Relaxed surfaces of C41Si39 (C2)

Miller indices refer to the conventional cell with roughly a = 9.7 Å, b = 4.3 Å, c = 38.8 Å, beta = 90.0°. A slab's termination, or an adsorbate's site, needn't be the most stable one. Unless it was free, the lattice is the bulk crystal's, which may come from another functional.

A (001) slab (C41Si39), relaxed in r2SCAN with the first 62 atoms held:
80
Lattice="4.3385 0 0 -2.1692 4.8505 0 0 0 52.0519" pbc="T T F"
Si 2.203 2.938 11.074
C 3.284 1.471 11.543
Si 2.206 0.023 12.054
C 1.125 3.419 12.54
Si 0.036 1.959 13.014
C 1.121 0.505 13.514
Si 2.206 3.899 14.002
C -1.046 2.441 14.482
Si 2.205 0.987 14.975
C 1.122 4.381 15.464
Si 0.036 2.924 15.949
C 1.122 1.469 16.439
Si 0.036 0.013 16.927
C -1.047 3.407 17.413
Si 2.205 1.951 17.902
C 3.291 0.495 18.39
Si 0.036 3.889 18.877
C 1.122 2.434 19.366
Si 0.036 0.977 19.854
C -1.047 4.372 20.341
Si 2.205 2.916 20.83
C 3.291 1.46 21.318
Si 2.205 0.004 21.805
C 1.122 3.398 22.294
Si 0.036 1.942 22.782
C 1.122 0.486 23.269
Si 2.205 3.88 23.757
C -1.047 2.424 24.245
Si 2.205 0.968 24.733
C 1.122 4.363 25.221
Si 0.036 2.907 25.709
C 1.122 1.451 26.197
Si -2.133 4.845 26.685
C -1.047 3.389 27.173
Si 2.205 1.933 27.661
C 3.291 0.477 28.149
Si 0.036 3.871 28.637
C 1.122 2.415 29.125
Si 0.036 0.959 29.613
C -1.047 4.354 30.101
Si 2.205 2.897 30.588
C 3.291 1.441 31.076
Si 0.036 4.836 31.565
C 1.122 3.38 32.052
Si 0.036 1.924 32.54
C 1.122 0.468 33.029
Si 2.205 3.862 33.516
C -1.047 2.406 34.004
Si 2.205 0.95 34.493
C 1.122 4.344 34.98
Si 0.036 2.888 35.468
C 1.122 1.433 35.957
Si -2.133 4.826 36.443
C -1.047 3.37 36.931
Si 2.206 1.915 37.421
C 3.291 0.458 37.906
Si 0.036 3.852 38.395
C 1.123 2.398 38.888
Si 0.036 0.941 39.368
C -1.048 4.334 39.856
Si 2.206 2.881 40.356
C 3.294 1.421 40.83
C 1.069 0.499 7.108
C 0.058 0.02 7.813
C -1.264 3.647 7.76
Si 2.198 1.871 7.997
C 3.308 0.48 8.668
Si 0.002 3.875 9.137
C 1.131 2.424 9.544
Si 0.055 0.999 10.123
C -1.043 4.391 10.617
Si 0.044 4.805 41.325
C 1.143 3.361 41.829
Si 0.043 1.9 42.275
C 1.113 0.447 42.765
Si 2.22 3.875 43.351
C -1.044 2.361 43.802
Si 2.169 0.931 44.245
C 1.028 4.303 44.732
Si 0.425 2.642 44.92
